Relaxed surfaces of Ge25SnSi14 (P-4)

Miller indices refer to the conventional cell with roughly a = 12.5 Å, c = 5.6 Å. A slab's termination, or an adsorbate's site, needn't be the most stable one. Unless it was free, the lattice is the bulk crystal's, which may come from another functional.

A (121) slab (75 Ge, 42 Si and 3 Sn atoms), relaxed in r2SCAN with the first 40 atoms held:
120
Lattice="13.7262 0 0 4.5757 16.1766 0 0 0 24.3517" pbc="T T F"
Ge 3.435 2.434 11.126
Ge 10.147 2.374 11.132
Si 5.717 3.232 11.132
Sn 12.583 3.236 11.137
Ge 5.703 5.65 11.126
Ge 12.587 5.819 11.141
Ge 8 6.479 11.136
Si 14.892 6.496 11.102
Ge 14.86 8.906 11.14
Ge 3.438 9.711 11.13
Si 10.304 9.699 11.144
Ge 10.282 12.105 11.106
Ge 3.439 12.152 11.148
Ge 12.576 12.937 11.144
Si 5.714 12.954 11.136
Ge 12.566 15.377 11.124
Ge 8.015 16.17 11.139
Ge 8.023 8.919 11.171
Ge 5.711 15.368 11.159
Si 14.848 16.15 11.17
Ge 2.359 5.606 12.99
Si 6.871 0.002 13.107
Ge 6.862 2.414 13.099
Si 2.327 3.207 13.121
Si 9.121 3.235 13.122
Ge 9.146 5.652 13.126
Si 4.598 6.46 13.1
Si 11.402 6.501 13.117
Ge 4.583 8.876 13.116
Ge 11.457 8.911 13.113
Si 6.853 9.7 13.124
Si 13.728 9.735 13.109
Ge 6.842 12.111 13.088
Ge 13.738 12.138 13.138
Ge 9.151 12.942 13.118
Si 16.017 12.946 13.123
Ge 9.171 15.396 13.145
Ge 16.027 15.363 13.119
Si 4.583 16.16 13.143
Ge 13.8 2.379 13.249
Ge 6.021 3.039 6.732
Ge 15.158 6.365 6.737
Ge 10.099 2.833 6.835
Ge 7.766 8.977 6.758
Ge 12.131 15.423 6.837
Ge 5.557 15.541 6.822
Ge 10.079 12.294 6.882
Ge 16.942 12.33 6.889
Sn 9.915 0.261 7.468
Ge 3.818 2.295 7.57
Ge 5.939 5.366 7.59
Ge 12.969 5.592 7.593
Si 7.828 6.737 7.646
Ge 15.081 8.698 7.578
Ge 9.878 9.947 7.564
Ge 5.404 13.222 7.594
Si 3.129 0.068 7.662
Si 12.286 3.358 7.69
Si 3.24 10.057 7.652
Si 12.16 13.172 7.685
Ge 13.87 2.245 9.011
Ge 6.808 2.453 9.118
Si 9.15 3.199 9.092
Si 2.315 3.265 9.138
Ge 2.192 5.695 9.088
Ge 4.647 8.856 9.119
Ge 11.409 8.933 9.148
Ge 6.975 9.683 9.088
Ge 13.77 12.144 9.11
Si 9.205 12.883 9.101
Si 16.064 12.899 9.129
Si 4.667 16.024 9.093
Si 11.48 16.169 9.097
Ge 9.249 5.614 9.167
Si 4.508 6.444 9.154
Si 11.464 6.554 9.157
Si 13.671 9.74 9.177
Ge 6.901 12.164 9.174
Ge 9.235 15.286 9.183
Ge 16.073 15.32 9.221
Si 3.458 0.011 15.139
Ge 3.44 2.424 15.108
Ge 10.296 2.416 15.081
Ge 12.493 5.576 15.095
Ge 5.73 5.671 15.073
Si 8.017 6.44 15.127
Ge 7.994 8.846 15.084
Ge 14.931 9.023 15.098
Si 3.503 9.731 15.123
Ge 3.443 12.129 15.09
Ge 10.339 12.131 15.139
Ge 5.762 12.934 15.149
Si 12.616 12.909 15.148
Ge 12.568 15.315 15.071
Ge 5.766 15.388 15.105
Ge 5.762 3.215 15.153
Si 12.576 3.166 15.182
Ge 10.314 9.679 15.158
Ge 14.883 16.131 15.162
Sn 15.014 6.378 15.279
Si 11.048 6.741 16.548
Si 6.466 9.906 16.546
Ge 6.486 0.243 16.623
Si 13.389 0.29 16.566
Si 1.98 3.509 16.64
Si 8.787 3.507 16.555
Si 4.213 6.659 16.614
Si 13.383 10.035 16.56
Si 8.757 13.161 16.557
Si 15.68 13.232 16.567
Ge 13.582 2.563 17.33
Ge 8.953 5.799 17.297
Ge 4.376 8.982 17.283
Ge 13.577 12.316 17.323
Ge 8.89 15.454 17.316
Ge 6.729 2.584 17.413
Ge 11.346 8.995 17.36
Ge 6.716 12.166 17.355
Ge 15.911 15.487 17.382
Ge 2.33 5.635 17.706

A (310) slab (75 Ge, 42 Si and 3 Sn atoms), relaxed in r2SCAN with the first 40 atoms held:
120
Lattice="5.6039 0 0 0 39.6238 0 0 0 24.3398" pbc="T T F"
Si 5.594 0.028 11.124
Ge 4.181 1.973 11.131
Ge 0 3.957 11.14
Ge 4.214 5.962 11.139
Ge 4.206 9.895 11.139
Ge 0 11.896 11.136
Ge 4.16 13.864 11.134
Ge 0 15.85 11.131
Ge 4.16 17.835 11.127
Ge 0 19.803 11.125
Ge 4.206 21.804 11.122
Si 0.01 23.768 11.102
Ge 4.214 25.737 11.123
Ge 0 27.742 11.121
Ge 4.181 29.726 11.131
Si 5.594 31.671 11.137
Ge 4.108 33.555 11.132
Sn 0 35.661 11.131
Ge 4.108 37.768 11.129
Si 0.01 7.931 11.159
Ge 1.496 23.773 12.986
Ge 1.39 0.008 13.093
Si 2.798 1.969 13.107
Ge 1.444 3.959 13.108
Si 2.806 5.948 13.1
Ge 1.423 7.925 13.103
Si 2.809 9.906 13.112
Ge 1.423 11.887 13.12
Si 2.806 13.864 13.124
Ge 1.444 15.853 13.116
Si 2.798 17.843 13.117
Ge 1.39 19.804 13.13
Si 2.801 21.757 13.08
Si 2.803 25.787 13.076
Ge 1.398 27.745 13.122
Si 2.795 29.718 13.112
Ge 1.398 31.691 13.101
Si 2.803 33.648 13.148
Si 2.801 37.679 13.144
Ge 1.496 35.663 13.237
Ge 0.312 0.008 6.714
Ge 3.799 5.772 6.804
Ge 3.823 10.143 6.866
Ge 4 21.739 6.944
Ge 3.953 25.743 6.906
Ge 3.919 29.695 6.903
Ge 3.984 33.696 6.871
Ge 4.014 13.883 6.957
Ge 4.026 17.9 6.951
Sn 5.165 7.951 7.468
Ge 4.544 37.755 7.549
Ge 4.54 1.865 7.583
Si 5.273 4.077 7.642
Ge 5.202 23.76 7.639
Ge 5.176 31.682 7.601
Si 5.177 11.941 7.701
Ge 5.221 15.893 7.674
Si 5.21 19.829 7.73
Ge 5.193 27.727 7.664
Si 5.299 35.547 7.687
Ge 1.622 35.628 9.01
Ge 1.272 0.017 9.093
Ge 1.497 4.015 9.149
Si 2.912 5.965 9.119
Si 2.858 9.908 9.128
Ge 1.455 11.873 9.133
Si 2.846 13.844 9.108
Ge 1.51 15.848 9.147
Si 2.862 17.836 9.102
Ge 1.493 19.813 9.134
Si 2.862 21.796 9.117
Si 2.867 25.742 9.115
Ge 1.502 27.732 9.147
Si 2.843 29.728 9.114
Si 2.886 33.586 9.071
Si 2.771 37.733 9.121
Si 2.754 1.95 9.161
Ge 1.491 7.923 9.225
Ge 1.473 23.771 9.16
Ge 1.413 31.677 9.166
Ge 4.182 1.986 15.091
Ge 0.038 3.968 15.145
Ge 4.19 5.952 15.089
Ge 0.045 7.934 15.148
Ge 4.231 9.942 15.08
Si 0.044 11.882 15.113
Ge 4.24 13.83 15.085
Ge 0.048 15.842 15.144
Ge 4.213 17.836 15.082
Si 5.598 19.784 15.124
Ge 4.129 21.694 15.098
Ge 4.128 25.854 15.095
Si 5.597 27.765 15.115
Ge 4.197 29.705 15.084
Ge 4.246 33.701 15.102
Ge 4.249 37.621 15.094
Ge 0.039 0.014 15.161
Ge 0.045 31.685 15.158
Si 0.05 35.661 15.172
Sn 0.165 23.775 15.261
Si 2.378 9.911 16.545
Si 2.388 13.882 16.549
Si 2.358 17.839 16.549
Si 2.377 37.641 16.543
Si 2.357 1.998 16.593
Si 2.364 5.947 16.595
Si 2.344 29.7 16.557
Si 2.382 33.663 16.564
Si 2.351 21.825 16.658
Si 2.347 25.725 16.656
Ge 1.212 11.897 17.26
Ge 1.151 19.805 17.273
Ge 1.132 27.736 17.276
Ge 1.236 35.656 17.311
Ge 1.214 3.974 17.39
Ge 1.249 7.942 17.376
Ge 1.257 15.852 17.371
Ge 1.253 31.69 17.386
Ge 1.26 39.618 17.37
Ge 1.401 23.775 17.723

A (201) slab (75 Ge, 42 Si and 3 Sn atoms), relaxed in r2SCAN with the first 44 atoms held:
120
Lattice="12.5302 0 0 0 16.8112 0 0 0 26.6374" pbc="T T F"
Si 11.267 3.727 11.12
Si 4.988 12.11 11.144
Ge 5.601 1.554 11.317
Ge 11.905 9.839 11.355
Ge 0 7.472 11.535
Sn 6.265 15.878 11.535
Ge 6.879 5.142 11.743
Ge 0.635 13.53 11.726
Si 7.542 2.832 11.924
Si 1.263 11.211 11.944
Ge 1.875 0.456 12.168
Ge 8.142 8.893 12.172
Ge 8.778 6.544 12.365
Si 2.477 14.935 12.364
Ge 3.147 4.221 12.579
Ge 9.383 12.606 12.596
Si 3.718 1.887 12.773
Si 10.016 10.284 12.784
Ge 4.388 7.947 13.018
Ge 10.655 16.352 12.986
Si 5.009 5.632 13.194
Ge 11.285 14.005 13.211
Ge 11.896 3.253 13.4
Ge 5.651 11.673 13.419
Si 0 0.93 13.618
Si 6.265 9.345 13.629
Ge 0.625 7.03 13.867
Ge 1.245 4.676 14.036
Ge 6.93 15.385 13.983
Si 7.521 13.061 14.068
Ge 8.264 2.3 14.154
Ge 1.884 10.711 14.219
Si 2.514 8.401 14.468
Si 8.813 16.795 14.476
Ge 3.119 14.48 14.649
Ge 9.411 6.052 14.669
Si 10.053 3.732 14.867
Ge 3.752 12.136 14.881
Ge 4.266 1.31 15.04
Ge 10.646 9.78 15.052
Si 11.267 7.463 15.296
Si 4.988 15.846 15.321
Ge 5.601 5.29 15.494
Ge 11.905 13.575 15.532
Sn 5.433 11.308 7.162
Ge 7.004 1.426 7.258
Ge 11.773 3.395 7.379
Si 1.442 7.175 7.65
Ge 5.683 14.051 7.687
Ge 11.92 5.813 7.843
Ge 3.106 0.534 8.035
Ge 9.189 2.785 8.083
Ge 9.171 8.992 8.065
Ge 0.963 9.495 8.09
Si 2.778 11.166 8.209
Si 7.071 15.981 8.17
Ge 1.975 13.396 8.533
Ge 8.287 4.986 8.563
Si 9.883 6.745 8.638
Si 3.689 15.044 8.618
Si 5.108 1.668 8.903
Ge 5.619 8.062 8.884
Ge 11.245 10.123 8.916
Ge 11.829 16.461 8.871
Ge 4.531 3.997 9.208
Ge 10.81 12.473 9.254
Si 6.196 5.726 9.442
Si 12.453 14.181 9.46
Ge 0.537 3.199 9.61
Ge 6.787 11.626 9.635
Ge 1.311 0.835 9.772
Si 7.518 9.271 9.849
Ge 1.942 6.963 10.048
Ge 8.401 15.364 10.007
Si 2.435 4.592 10.255
Si 8.715 12.996 10.258
Ge 9.433 2.308 10.53
Ge 3.898 8.332 10.644
Ge 3.157 10.675 10.578
Si 10.209 -0.002 10.656
Ge 10.647 6.039 10.874
Ge 4.243 14.361 10.89
Ge 0.011 11.203 15.732
Ge 0.489 0.465 15.936
Ge 6.875 8.912 15.921
Sn 6.33 2.761 15.95
Si 7.509 6.598 16.059
Si 1.237 14.97 16.08
Ge 1.996 4.235 16.427
Ge 8.102 12.72 16.416
Si 2.391 1.836 16.484
Ge 8.771 10.328 16.596
Ge 9.539 16.353 16.75
Ge 2.981 7.944 16.822
Si 4.819 9.457 16.983
Si 10.089 14.003 17.02
Ge 10.761 3.09 17.128
Si 3.865 5.707 17.057
Si 12.393 4.786 17.332
Ge 4.516 11.798 17.286
Ge 11.836 7.079 17.64
Si 7.412 0.007 17.689
Ge 5.468 15.412 17.669
Ge 11.419 0.792 17.846
Si 8.732 3.89 18.045
Si 2.298 12.261 18.037
Ge 0.707 10.516 18.082
Si 6.387 13.126 18.13
Ge 7.756 6.044 18.417
Ge 1.448 14.424 18.44
Ge 3.535 1.19 18.462
Si 9.65 7.697 18.52
Ge 7.269 2.147 18.618
Si 5.09 3.02 18.638
Ge 1.327 8.201 18.696
Si 11.182 11.462 18.761
Ge 9.152 10.032 19.086
Ge 11.372 13.82 19.143
Ge 5.067 5.402 19.212
Ge 3.581 15.729 19.47

A (001) slab (50 Ge, 28 Si and 2 Sn atoms), relaxed in r2SCAN with the first 40 atoms held:
80
Lattice="12.5302 0 0 0 12.5302 0 0 0 24.1085" pbc="T T F"
Si 6.265 0 9.945
Si 10.016 1.263 9.948
Si 2.514 11.267 9.948
Si 1.263 2.514 9.956
Si 4.988 3.718 9.954
Si 8.813 4.988 9.951
Si 0 6.265 9.959
Si 3.718 7.542 9.951
Si 7.542 8.813 9.954
Si 11.267 10.016 9.956
Ge 8.142 0.635 11.332
Ge 11.905 1.884 11.31
Ge 6.93 4.266 11.258
Ge 5.601 8.264 11.258
Ge 0.625 10.646 11.31
Ge 4.388 11.896 11.332
Ge 3.119 3.147 11.365
Ge 10.655 5.651 11.356
Ge 1.875 6.879 11.356
Ge 9.411 9.383 11.365
Si 7.521 2.477 12.744
Si 5.009 10.053 12.744
Ge 0 0 12.754
Ge 3.752 1.245 12.755
Ge 11.285 3.752 12.754
Si 2.477 5.009 12.765
Sn 6.265 6.265 12.754
Si 10.053 7.521 12.765
Ge 1.245 8.778 12.754
Ge 8.778 11.285 12.755
Ge 9.383 3.119 14.144
Ge 3.147 9.411 14.144
Ge 1.884 0.625 14.198
Ge 5.651 1.875 14.152
Ge 0.635 4.388 14.177
Ge 4.266 5.601 14.25
Ge 8.264 6.93 14.25
Ge 11.896 8.142 14.177
Ge 6.879 10.655 14.152
Ge 10.646 11.905 14.198
Sn 6.265 6.265 6.699
Ge 0 0 7.006
Ge 11.035 4.386 6.959
Ge 1.495 8.144 6.959
Ge 3.451 2.166 7.378
Ge 9.079 10.364 7.378
Si 7.193 3.459 7.652
Si 5.337 9.071 7.652
Si 2.154 5.916 7.85
Si 10.376 6.614 7.85
Ge 1.89 0.617 8.541
Ge 5.627 1.829 8.494
Ge 9.413 3.142 8.491
Ge 0.496 4.362 8.522
Ge 12.035 8.168 8.522
Ge 3.117 9.388 8.491
Ge 6.903 10.701 8.494
Ge 10.64 11.913 8.541
Ge 4.406 5.649 8.591
Ge 8.124 6.881 8.591
Si 6.265 0 15.583
Si 9.875 1.228 15.588
Si 1.277 2.507 15.574
Si 5.026 3.725 15.602
Si 8.972 5.067 15.621
Si 0 6.265 15.604
Si 3.558 7.463 15.621
Si 7.504 8.805 15.602
Si 11.253 10.023 15.574
Si 2.656 11.302 15.588
Ge 7.292 3.547 16.409
Ge 5.239 8.983 16.409
Ge 12.086 1.134 16.545
Ge 0.445 11.397 16.545
Ge 2.848 4.049 16.578
Ge 9.682 8.482 16.578
Ge 7.898 1.174 17.031
Ge 4.632 11.356 17.031
Ge 10.603 6.079 17.184
Ge 1.927 6.451 17.184

A (110) slab (100 Ge, 56 Si and 4 Sn atoms), relaxed in r2SCAN:
160
Lattice="11.2077 0 0 0 17.7203 0 0 0 32.0405" pbc="T T F"
Sn 10.71 0.656 6.898
Ge 1.87 4.905 7.09
Ge 1.824 13.817 7.255
Ge 3.667 6.726 7.719
Ge 9.56 6.924 7.783
Si 8.985 11.081 7.931
Ge 10.491 9.179 8.007
Ge 10.107 16.269 8.372
Si 8.868 1.792 8.505
Si 2.459 3.1 8.459
Si 2.449 11.897 8.478
Ge 3.628 15.155 8.478
Ge 6.789 0.705 8.702
Si 5.705 14.109 8.75
Ge 0.064 5.354 8.82
Ge 1.346 0.998 8.912
Ge 1.488 9.761 8.912
Si 0.091 14.261 8.938
Ge 5.137 5.571 9.217
Ge 7.475 9.889 9.226
Si 2.836 7.875 9.74
Ge 9.851 12.471 9.747
Ge 9.837 3.561 9.802
Si 8.452 7.822 9.786
Ge 4.32 12.422 9.802
Si 2.764 16.945 9.8
Si 8.333 16.87 9.826
Ge 4.293 3.423 9.908
Ge 6.953 15.049 10.623
Si 5.734 1.683 10.673
Ge 1.371 6.213 10.71
Ge 6.992 6.152 10.71
Ge 5.663 10.594 10.678
Si 0.019 1.806 10.762
Ge 0.035 10.699 10.752
Ge 1.43 15.114 10.764
Ge 4.229 8.789 11.518
Si 8.394 13.311 11.514
Ge 4.22 0.041 11.56
Ge 9.81 0.029 11.591
Si 8.403 4.389 11.569
Si 2.811 4.463 11.596
Ge 9.808 8.853 11.581
Si 2.829 13.286 11.591
Ge 5.597 15.942 12.444
Ge 7.052 2.602 12.451
Ge 1.448 2.668 12.489
Si 0.004 7.079 12.467
Si 5.623 7.061 12.471
Ge 1.456 11.541 12.54
Ge 7.042 11.54 12.48
Ge 11.203 15.983 12.534
Ge 9.787 5.33 13.339
Si 2.855 9.739 13.29
Si 8.428 9.766 13.323
Ge 9.786 14.157 13.329
Si 2.829 0.892 13.351
Si 8.425 0.872 13.374
Ge 4.216 5.316 13.366
Ge 4.199 14.178 13.369
Ge 1.519 7.92 14.123
Ge 7.119 7.921 14.14
Ge 5.622 3.513 14.222
Ge 11.205 3.55 14.246
Si 5.606 12.428 14.221
Si 11.204 12.437 14.24
Ge 7.044 16.813 14.217
Ge 1.461 16.855 14.272
Ge 4.174 1.774 15.143
Ge 9.783 1.775 15.138
Si 2.808 6.156 15.125
Si 8.41 6.155 15.136
Ge 4.14 10.729 15.072
Ge 9.73 10.746 15.083
Si 8.406 15.04 15.117
Si 2.804 15.053 15.134
Ge 0.017 0.015 16.042
Ge 1.396 4.437 16.045
Ge 6.995 4.418 16.029
Sn 0.031 8.865 16.009
Sn 5.635 8.855 16.032
Ge 1.391 13.303 16.011
Ge 6.999 13.283 15.996
Ge 5.621 17.706 15.998
Si 2.802 2.68 16.924
Si 8.408 2.668 16.906
Si 2.806 11.565 16.904
Si 8.412 11.565 16.915
Ge 4.179 15.945 16.902
Ge 9.778 15.946 16.897
Ge 4.126 6.975 16.958
Ge 9.743 6.991 16.969
Ge 1.44 0.907 17.823
Ge 7.065 0.866 17.769
Si 0.002 5.293 17.82
Si 5.6 5.283 17.801
Ge 0.018 14.207 17.819
Ge 5.601 14.17 17.794
Ge 1.515 9.8 17.901
Ge 7.123 9.8 17.917
Ge 9.802 3.543 18.672
Ge 4.182 3.563 18.711
Si 2.824 7.954 18.717
Ge 4.183 12.39 18.701
Ge 9.82 12.404 18.675
Si 2.821 16.849 18.666
Si 8.433 16.828 18.69
Si 8.459 7.982 18.75
Ge 5.599 1.737 19.506
Ge 7.06 6.18 19.501
Ge 11.201 1.778 19.597
Ge 1.438 6.181 19.56
Si 5.607 10.641 19.574
Si 0.019 10.659 19.569
Ge 1.448 15.118 19.589
Ge 7.052 15.052 19.551
Si 8.433 4.434 20.449
Si 8.415 13.257 20.444
Ge 4.206 17.692 20.449
Si 2.791 4.409 20.527
Ge 4.204 8.868 20.459
Ge 9.833 8.931 20.522
Si 2.8 13.332 20.472
Ge 9.823 17.679 20.48
Ge 7.034 2.606 21.277
Ge 5.639 7.021 21.288
Ge 6.975 11.507 21.331
Ge 1.388 11.568 21.33
Si 5.622 15.914 21.278
Ge 1.349 2.672 21.417
Ge 0.059 7.126 21.362
Si 0.13 16.037 21.368
Ge 9.897 14.297 22.132
Si 8.368 0.775 22.24
Si 2.73 0.85 22.214
Ge 9.924 5.298 22.239
Ge 4.233 14.16 22.238
Ge 4.247 5.25 22.293
Si 8.44 9.846 22.3
Si 2.848 9.899 22.254
Ge 1.871 7.831 22.815
Ge 10.741 12.149 22.823
Si 5.695 3.459 23.102
Ge 7.092 7.959 23.129
Ge 6.95 16.722 23.128
Ge 5.668 12.367 23.221
Si 0.101 3.612 23.291
Ge 1.185 17.015 23.338
Si 3.264 15.928 23.535
Ge 9.232 2.566 23.563
Si 8.053 5.823 23.563
Si 8.063 14.62 23.581
Ge 4.503 1.451 23.669
Ge 4.887 8.542 24.033
Si 3.381 6.64 24.11
Ge 3.956 10.796 24.258
Ge 9.271 10.995 24.322
Ge 7.428 3.903 24.785
Ge 7.474 12.815 24.95
Sn 5.106 17.064 25.143

A (210) slab (100 Ge, 56 Si and 4 Sn atoms), relaxed in r2SCAN:
160
Lattice="11.2077 0 0 0 28.0183 0 0 0 25.4873" pbc="T T F"
Sn 10.49 9.348 7.135
Si 3.08 18.775 7.367
Ge 7.657 21.007 7.633
Ge 9.584 2.586 7.69
Ge 4.077 2.846 7.728
Ge 6.85 16.564 7.67
Si 2.132 23.063 7.683
Ge 4.861 7.158 7.774
Ge 10.107 6.795 7.936
Ge 1.258 12.638 8.044
Ge 1.832 20.752 8.03
Ge 7.004 12.396 8.094
Ge 9.952 26.291 8.059
Si 10.904 4.578 8.272
Ge 1.852 16.877 8.292
Si 7.988 18.689 8.258
Ge 4.078 26.706 8.329
Si 5.291 4.886 8.371
Ge 10.821 0.543 8.571
Si 2.552 14.645 8.636
Si 7.972 14.558 8.629
Ge 5.232 0.862 8.669
Si 8.407 10.379 8.711
Si 0.186 24.251 8.76
Ge 9.639 22.449 9.025
Ge 6.79 8.505 9.14
Ge 1.268 8.746 9.169
Si 2.411 10.89 9.22
Ge 4.1 22.846 9.226
Ge 5.709 20.873 9.295
Si 5.34 24.93 9.342
Si 2.958 6.934 9.38
Ge 11.164 20.659 9.546
Si 8.382 6.776 9.604
Ge 4.166 18.874 9.598
Ge 1.597 4.91 9.657
Ge 9.807 18.69 9.742
Ge 7.175 4.744 9.754
Ge 5.636 16.889 9.846
Si 2.868 2.847 9.855
Si 8.555 2.819 9.921
Ge 0.03 16.748 9.935
Ge 7.194 0.831 10.086
Ge 1.454 0.884 10.131
Ge 9.864 14.719 10.066
Ge 4.326 14.819 10.185
Si 8.69 26.913 10.184
Ge 5.768 12.816 10.281
Ge 0.076 12.698 10.358
Si 2.771 26.891 10.385
Ge 7.346 24.913 10.537
Ge 9.717 10.781 10.734
Ge 1.464 24.843 10.748
Ge 4.227 10.925 10.784
Si 8.506 22.875 11.08
Si 0.02 8.989 11.212
Si 5.593 8.968 11.161
Si 2.824 22.928 11.259
Ge 6.99 21.041 11.403
Ge 4.154 7.093 11.476
Ge 9.837 7.079 11.489
Ge 1.411 20.996 11.504
Ge 0.079 5.117 11.657
Ge 5.599 5.087 11.661
Si 2.866 19.073 11.651
Si 8.418 19.083 11.678
Ge 4.212 3.069 11.844
Ge 7.083 17.086 11.833
Ge 9.892 3.107 11.891
Ge 1.516 17.069 11.881
Si 5.638 1.121 12.012
Si 8.432 15.088 12.03
Si 0.065 1.166 12.103
Si 2.822 15.056 12.085
Ge 4.107 27.299 12.343
Ge 9.794 27.316 12.294
Ge 1.406 13.107 12.405
Ge 7.053 13.135 12.369
Sn 5.629 25.208 12.595
Si 8.446 11.204 12.723
Si 2.842 11.211 12.765
Sn 0.025 25.225 12.892
Ge 1.45 9.279 13.119
Ge 7.01 9.307 13.083
Ge 9.711 23.134 13.144
Ge 4.19 23.117 13.194
Si 8.426 7.359 13.402
Si 5.669 21.249 13.385
Si 2.828 7.327 13.458
Si 0.034 21.293 13.475
Ge 7.12 5.346 13.607
Ge 4.288 19.307 13.596
Ge 9.816 19.346 13.643
Ge 1.479 5.328 13.654
Si 2.814 3.331 13.809
Si 8.47 3.341 13.837
Ge 5.682 17.297 13.83
Ge 11.203 17.328 13.826
Ge 7.015 1.419 13.983
Ge 4.233 15.336 13.998
Ge 9.758 15.321 14.011
Ge 1.386 1.374 14.084
Si 8.428 27.505 14.229
Si 5.624 13.425 14.275
Si 11.197 13.447 14.326
Si 2.902 27.558 14.407
Ge 9.831 11.49 14.704
Ge 7.068 25.59 14.739
Ge 4.113 11.633 14.754
Ge 1.742 25.52 14.951
Ge 5.68 9.716 15.13
Si 8.375 23.542 15.102
Ge 0.165 9.598 15.206
Ge 9.93 7.596 15.302
Si 3.086 23.52 15.303
Ge 4.26 7.695 15.421
Ge 7.058 21.53 15.356
Ge 1.59 21.584 15.401
Ge 0.032 5.526 15.641
Ge 5.634 5.667 15.552
Si 2.951 19.595 15.566
Si 8.471 19.568 15.633
Ge 4.203 3.725 15.745
Ge 1.571 17.671 15.733
Ge 7.2 17.504 15.831
Ge 5.56 1.756 15.942
Ge 9.77 3.541 15.889
Si 2.778 15.639 15.883
Si 8.562 15.48 16.107
Si 10.944 25.503 16.146
Ge 0.105 1.542 16.192
Si 8.014 11.525 16.267
Ge 6.872 13.669 16.318
Ge 1.186 13.909 16.348
Ge 9.704 27.587 16.261
Ge 4.035 27.984 16.462
Si 5.79 26.182 16.727
Si 2.803 12.036 16.777
Ge 10.835 21.552 16.819
Si 8.155 7.77 16.852
Si 2.369 7.857 16.858
Ge 5.217 21.872 16.916
Si 10.895 17.529 17.116
Si 2.384 3.726 17.23
Ge 7.456 5.538 17.196
Si 5.3 17.837 17.215
Ge 9.682 23.727 17.159
Ge 6.862 9.776 17.443
Ge 1.4 10.018 17.393
Ge 4.348 24.141 17.428
Ge 7.436 1.662 17.458
Ge 4.503 15.62 17.551
Ge 10.465 15.257 17.713
Ge 1.246 5.851 17.817
Ge 9.681 19.569 17.76
Ge 3.98 19.829 17.798
Si 7.736 27.37 17.805
Ge 2.054 1.407 17.854
Si 8.683 3.64 18.12
Sn 4.886 13.067 18.353
